Relaxed structures: P21/c As2Se3(010) on Fm-3m SrS(100)

3 cells of As2Se3(010) on 9 of SrS(100), with [001] along [011]; the film is strained by +4.7% and −0.4% in the plane and −0.9% along its normal. The learned potential PET-MAD placed the film on the substrate, for up to three pairs of terminations. DFT then relaxed up to 6 Å on each side of the interface, with the rest of the substrate held and the rest of the film rigid, and the same atoms of each slab alone.

The interface (60 As, 54 S, 90 Se and 54 Sr atoms), relaxed in r2SCAN+rVV10:
258
Lattice="-12.7808 0 0 -4.2603 -12.7808 0 0 0 53.76" pbc="T T F"
S -17.038 -12.777 6.519
S -12.777 -12.777 6.519
S -8.517 -12.777 6.519
S -12.777 -8.517 6.519
S -8.517 -8.517 6.519
S -4.257 -8.517 6.519
S -12.777 -4.257 6.519
S -8.517 -4.257 6.519
S -4.257 -4.257 6.519
Sr -14.907 -10.648 6.565
Sr -10.647 -10.648 6.565
Sr -6.387 -10.648 6.565
Sr -14.907 -6.388 6.565
Sr -10.647 -6.388 6.565
Sr -6.387 -6.388 6.565
Sr -10.647 -2.128 6.565
Sr -6.387 -2.128 6.565
Sr -2.126 -2.128 6.565
Sr -17.036 -12.777 9.507
Sr -12.776 -12.777 9.507
Sr -8.516 -12.777 9.507
S -14.908 -10.646 9.523
S -10.648 -10.646 9.523
S -6.387 -10.646 9.523
Sr -12.776 -8.517 9.507
Sr -8.516 -8.517 9.507
Sr -4.255 -8.517 9.507
S -14.908 -6.386 9.523
S -10.648 -6.386 9.523
S -6.387 -6.386 9.523
Sr -12.776 -4.256 9.507
Sr -8.516 -4.256 9.507
Sr -4.255 -4.256 9.507
S -10.648 -2.126 9.523
S -6.387 -2.126 9.523
S -2.127 -2.126 9.523
Sr -14.911 -10.651 12.529
Sr -10.651 -10.651 12.529
Sr -6.39 -10.651 12.529
S -12.781 -8.521 12.529
S -8.521 -8.521 12.529
S -4.26 -8.521 12.529
Sr -10.651 -6.39 12.529
Sr -6.39 -6.39 12.529
Sr -2.13 -6.39 12.529
S -12.781 -4.26 12.529
S -8.521 -4.26 12.529
S -4.26 -4.26 12.529
Sr -10.651 -2.13 12.529
Sr -6.39 -2.13 12.529
Sr -2.13 -2.13 12.529
S -8.521 0 12.529
S -4.26 0 12.529
S 0 0 12.529
S -14.911 -10.651 15.542
S -10.651 -10.651 15.542
S -6.39 -10.651 15.542
Sr -12.781 -8.521 15.542
Sr -8.521 -8.521 15.542
Sr -4.26 -8.521 15.542
S -10.651 -6.39 15.542
S -6.39 -6.39 15.542
S -2.13 -6.39 15.542
Sr -12.781 -4.26 15.542
Sr -8.521 -4.26 15.542
Sr -4.26 -4.26 15.542
S -10.651 -2.13 15.542
S -6.39 -2.13 15.542
S -2.13 -2.13 15.542
Sr -8.521 0 15.542
Sr -4.26 0 15.542
Sr 0 0 15.542
Sr -14.921 -10.653 18.547
Sr -6.392 -10.66 18.529
S -12.765 -8.517 18.524
Sr -2.134 -6.384 18.54
S -12.766 -4.265 18.546
Sr -2.12 -2.126 18.519
S -17.036 -12.773 18.55
S -12.762 -12.773 18.551
Sr -10.643 -10.647 18.571
S -8.528 -8.517 18.573
S -4.271 -8.517 18.558
Sr -10.64 -6.373 18.566
Sr -6.394 -6.394 18.569
S -8.511 -4.256 18.588
S -4.272 -4.262 18.559
Sr -10.651 -2.122 18.563
Sr -6.389 -2.136 18.58
S -4.279 -0.003 18.558
S -2.074 -2.109 21.408
Sr -12.776 -12.742 21.512
S -6.459 -10.669 21.453
S -14.921 -10.641 21.502
Sr -12.824 -8.497 21.455
S -14.905 -6.384 21.483
Sr -4.225 -4.287 21.542
Sr -12.794 -4.248 21.545
S -10.624 -2.095 21.526
Sr -4.261 -0.046 21.547
S -10.652 -10.628 21.649
Sr -8.541 -8.522 21.56
Sr -4.231 -8.544 21.556
S -10.623 -6.37 21.591
S -6.423 -6.406 21.585
Sr -8.527 -4.217 21.601
S -6.377 -2.137 21.637
Sr -12.759 -0.001 21.581
Se -4.614 -6.531 24.238
Se -3.403 -2.396 24.273
Se -5.769 -10.803 24.38
Se -11.044 -4.359 24.367
Se -9.762 -0.021 24.537
Se -12.446 -8.568 24.566
As -7.967 -11.71 24.889
As -6.733 -7.508 24.9
As -11.333 -10.649 25.112
As -10.038 -6.458 25.086
As -5.496 -3.289 25.112
As -8.629 -2.064 25.198
Se -12.884 -1.472 25.345
Se -14.231 -5.683 25.423
Se -15.594 -9.802 25.538
Se -9.171 -9.88 25.972
Se -7.906 -5.669 25.995
Se -6.532 -1.357 26.194
As -3.589 -6.364 26.436
As -2.227 -2.106 26.371
As -11.816 -3.37 26.457
As -14.513 -11.677 26.632
As -4.911 -10.482 26.625
As -13.176 -7.503 26.631
Se -7.47 -12.762 26.99
Se -6.049 -8.405 27.059
Se -4.685 -4.331 27.152
Se -12.327 -10.911 27.32
Se -11.009 -6.647 27.297
Se -9.724 -2.482 27.297
Se -15.817 -9.277 29.186
Se -14.397 -5.017 29.186
Se -12.976 -0.756 29.186
Se -9.53 -11.621 29.5
Se -8.11 -7.36 29.5
Se -6.69 -3.1 29.5
As -15.136 -12.652 30.038
As -13.716 -8.391 30.038
As -12.296 -4.131 30.038
As -10.565 -9.554 30.242
As -9.145 -5.294 30.242
As -7.725 -1.034 30.242
Se -6.279 -10.266 30.313
Se -4.859 -6.006 30.313
Se -3.439 -1.745 30.313
Se -12.678 -10.261 31.25
Se -11.257 -6 31.25
Se -9.837 -1.74 31.25
As -4.159 -9.563 31.304
As -2.739 -5.302 31.304
As -1.319 -1.042 31.304
As -8.737 -12.655 31.519
As -7.317 -8.395 31.519
As -5.897 -4.135 31.519
Se -15.909 -11.624 32.069
Se -14.489 -7.363 32.069
Se -13.069 -3.103 32.069
Se -9.425 -9.272 32.35
Se -8.005 -5.012 32.35
Se -6.585 -0.752 32.35
Se -6.092 -10.841 34.131
Se -4.671 -6.581 34.131
Se -3.251 -2.321 34.131
Se -13.8 -12.746 34.434
Se -12.38 -8.486 34.434
Se -10.96 -4.226 34.434
As -8.194 -11.724 34.989
As -6.774 -7.464 34.989
As -5.354 -3.204 34.989
As -11.352 -10.548 35.195
Se -15.629 -9.838 35.246
As -9.932 -6.288 35.195
Se -14.209 -5.577 35.246
As -8.512 -2.028 35.195
Se -12.789 -1.317 35.246
As -4.962 -10.543 36.246
Se -9.234 -9.854 36.193
As -3.542 -6.283 36.246
Se -7.814 -5.594 36.193
As -2.122 -2.023 36.246
Se -6.394 -1.333 36.193
As -14.588 -11.709 36.452
As -13.168 -7.449 36.452
As -11.747 -3.188 36.452
Se -7.409 -12.746 37.018
Se -5.989 -8.486 37.018
Se -4.569 -4.226 37.018
Se -12.483 -10.832 37.31
Se -11.063 -6.571 37.31
Se -9.643 -2.311 37.31
Se -15.817 -9.277 39.08
Se -14.397 -5.017 39.08
Se -12.976 -0.756 39.08
Se -9.53 -11.621 39.395
Se -8.11 -7.36 39.395
Se -6.69 -3.1 39.395
As -15.136 -12.652 39.932
As -13.716 -8.391 39.932
As -12.296 -4.131 39.932
As -10.565 -9.554 40.136
As -9.145 -5.294 40.136
As -7.725 -1.034 40.136
Se -6.279 -10.266 40.207
Se -4.859 -6.006 40.207
Se -3.439 -1.745 40.207
Se -12.678 -10.261 41.144
Se -11.257 -6 41.144
Se -9.837 -1.74 41.144
As -4.159 -9.563 41.198
As -2.739 -5.302 41.198
As -1.319 -1.042 41.198
As -8.737 -12.655 41.413
As -7.317 -8.395 41.413
As -5.897 -4.135 41.413
Se -15.909 -11.624 41.963
Se -14.489 -7.363 41.963
Se -13.069 -3.103 41.963
Se -9.425 -9.272 42.245
Se -8.005 -5.012 42.245
Se -6.585 -0.752 42.245
Se -6.234 -10.907 44.136
Se -4.813 -6.647 44.136
Se -3.393 -2.386 44.136
Se -12.51 -8.593 44.332
Se -11.09 -4.333 44.332
Se -9.67 -0.073 44.332
As -8.326 -11.828 44.995
As -6.906 -7.568 44.995
As -5.486 -3.308 44.995
As -11.49 -10.655 45.116
As -10.07 -6.395 45.116
As -8.65 -2.134 45.116
Se -15.769 -9.942 45.25
Se -14.349 -5.682 45.25
Se -12.929 -1.421 45.25
Se -9.389 -9.956 46.135
Se -7.969 -5.695 46.135
Se -6.549 -1.435 46.135
As -5.107 -10.63 46.233
As -3.687 -6.37 46.233
As -2.267 -2.109 46.233
As -14.7 -11.853 46.37
As -13.28 -7.593 46.37
As -11.86 -3.332 46.37
Se -6.119 -8.571 47.028
Se -4.699 -4.311 47.028
Se -3.279 -0.051 47.028
Se -12.619 -10.92 47.204
Se -11.199 -6.66 47.204
Se -9.779 -2.399 47.204

The strained slab of P21/c As2Se3(010) alone (60 As and 90 Se atoms), relaxed in r2SCAN+rVV10:
150
Lattice="-12.7808 0 0 -4.2603 -12.7808 0 0 0 36" pbc="T T F"
Se -6.059 -10.772 6.534
Se -4.64 -6.511 6.533
Se -3.219 -2.251 6.534
Se -13.815 -12.671 6.725
Se -12.395 -8.411 6.724
Se -10.975 -4.15 6.724
As -8.152 -11.665 7.348
As -6.732 -7.404 7.347
As -5.312 -3.144 7.348
As -11.331 -10.451 7.499
As -9.911 -6.191 7.499
As -8.492 -1.931 7.499
Se -15.623 -9.789 7.589
Se -14.203 -5.528 7.588
Se -12.783 -1.267 7.589
Se -9.222 -9.779 8.507
Se -7.802 -5.519 8.507
Se -6.383 -1.258 8.507
As -4.938 -10.478 8.626
As -3.518 -6.217 8.625
As -2.098 -1.957 8.626
As -14.569 -11.643 8.756
As -13.15 -7.382 8.755
As -11.729 -3.122 8.755
Se -7.398 -12.685 9.384
Se -5.978 -8.425 9.384
Se -4.558 -4.164 9.384
Se -12.453 -10.758 9.59
Se -11.034 -6.498 9.59
Se -9.614 -2.237 9.591
Se -15.663 -9.108 11.462
Se -14.243 -4.848 11.462
Se -12.823 -0.588 11.462
Se -9.377 -11.452 11.776
Se -7.957 -7.192 11.776
Se -6.537 -2.932 11.776
As -14.982 -12.483 12.314
As -13.562 -8.223 12.314
As -12.142 -3.963 12.314
As -10.412 -9.386 12.517
As -8.992 -5.126 12.517
As -7.572 -0.866 12.517
Se -6.126 -10.098 12.589
Se -4.706 -5.837 12.589
Se -3.286 -1.577 12.589
Se -12.524 -10.092 13.526
Se -11.104 -5.832 13.526
Se -9.684 -1.572 13.526
As -4.005 -9.394 13.579
As -2.585 -5.134 13.579
As -1.165 -0.874 13.579
As -8.584 -12.487 13.794
As -7.163 -8.227 13.794
As -5.743 -3.966 13.794
Se -15.756 -11.455 14.345
Se -14.336 -7.195 14.345
Se -12.915 -2.935 14.345
Se -9.272 -9.104 14.626
Se -7.852 -4.844 14.626
Se -6.432 -0.583 14.626
Se -5.938 -10.673 16.407
Se -4.518 -6.413 16.407
Se -3.098 -2.153 16.407
Se -13.647 -12.578 16.71
Se -12.227 -8.318 16.71
Se -10.807 -4.057 16.71
As -8.04 -11.556 17.264
As -6.62 -7.296 17.264
As -5.2 -3.036 17.264
As -11.199 -10.38 17.471
Se -15.476 -9.669 17.521
As -9.778 -6.12 17.471
Se -14.056 -5.409 17.521
As -8.358 -1.86 17.471
Se -12.636 -1.149 17.521
As -4.809 -10.375 18.522
Se -9.08 -9.686 18.469
As -3.388 -6.115 18.522
Se -7.66 -5.425 18.469
As -1.968 -1.854 18.522
Se -6.24 -1.165 18.469
As -14.434 -11.54 18.728
As -13.014 -7.28 18.728
As -11.594 -3.02 18.728
Se -7.256 -12.578 19.294
Se -5.836 -8.318 19.294
Se -4.416 -4.058 19.294
Se -12.329 -10.663 19.586
Se -10.909 -6.403 19.586
Se -9.489 -2.143 19.586
Se -15.663 -9.108 21.356
Se -14.243 -4.848 21.356
Se -12.823 -0.588 21.356
Se -9.377 -11.452 21.67
Se -7.957 -7.192 21.67
Se -6.537 -2.932 21.67
As -14.982 -12.483 22.208
As -13.562 -8.223 22.208
As -12.142 -3.963 22.208
As -10.412 -9.386 22.411
As -8.992 -5.126 22.411
As -7.572 -0.866 22.411
Se -6.126 -10.098 22.483
Se -4.706 -5.837 22.483
Se -3.286 -1.577 22.483
Se -12.524 -10.092 23.42
Se -11.104 -5.832 23.42
Se -9.684 -1.572 23.42
As -4.005 -9.394 23.473
As -2.585 -5.134 23.473
As -1.165 -0.874 23.473
As -8.584 -12.487 23.689
As -7.163 -8.227 23.689
As -5.743 -3.966 23.689
Se -15.756 -11.455 24.239
Se -14.336 -7.195 24.239
Se -12.915 -2.935 24.239
Se -9.272 -9.104 24.52
Se -7.852 -4.844 24.52
Se -6.432 -0.583 24.52
Se -6.08 -10.739 26.412
Se -4.66 -6.478 26.412
Se -3.24 -2.218 26.412
Se -13.777 -12.685 26.608
Se -12.356 -8.425 26.608
Se -10.936 -4.164 26.608
As -8.173 -11.66 27.271
As -6.753 -7.4 27.271
As -5.333 -3.139 27.271
As -11.337 -10.486 27.391
As -9.917 -6.226 27.391
As -8.497 -1.966 27.391
Se -15.616 -9.774 27.526
Se -14.196 -5.513 27.526
Se -12.776 -1.253 27.526
Se -9.236 -9.787 28.41
Se -7.816 -5.527 28.41
Se -6.396 -1.267 28.41
As -4.954 -10.462 28.509
As -3.534 -6.201 28.509
As -2.114 -1.941 28.509
As -14.547 -11.684 28.646
As -13.127 -7.424 28.646
As -11.707 -3.164 28.646
Se -7.386 -12.663 29.303
Se -5.966 -8.403 29.303
Se -4.545 -4.143 29.303
Se -12.466 -10.752 29.48
Se -11.046 -6.491 29.48
Se -9.626 -2.231 29.48
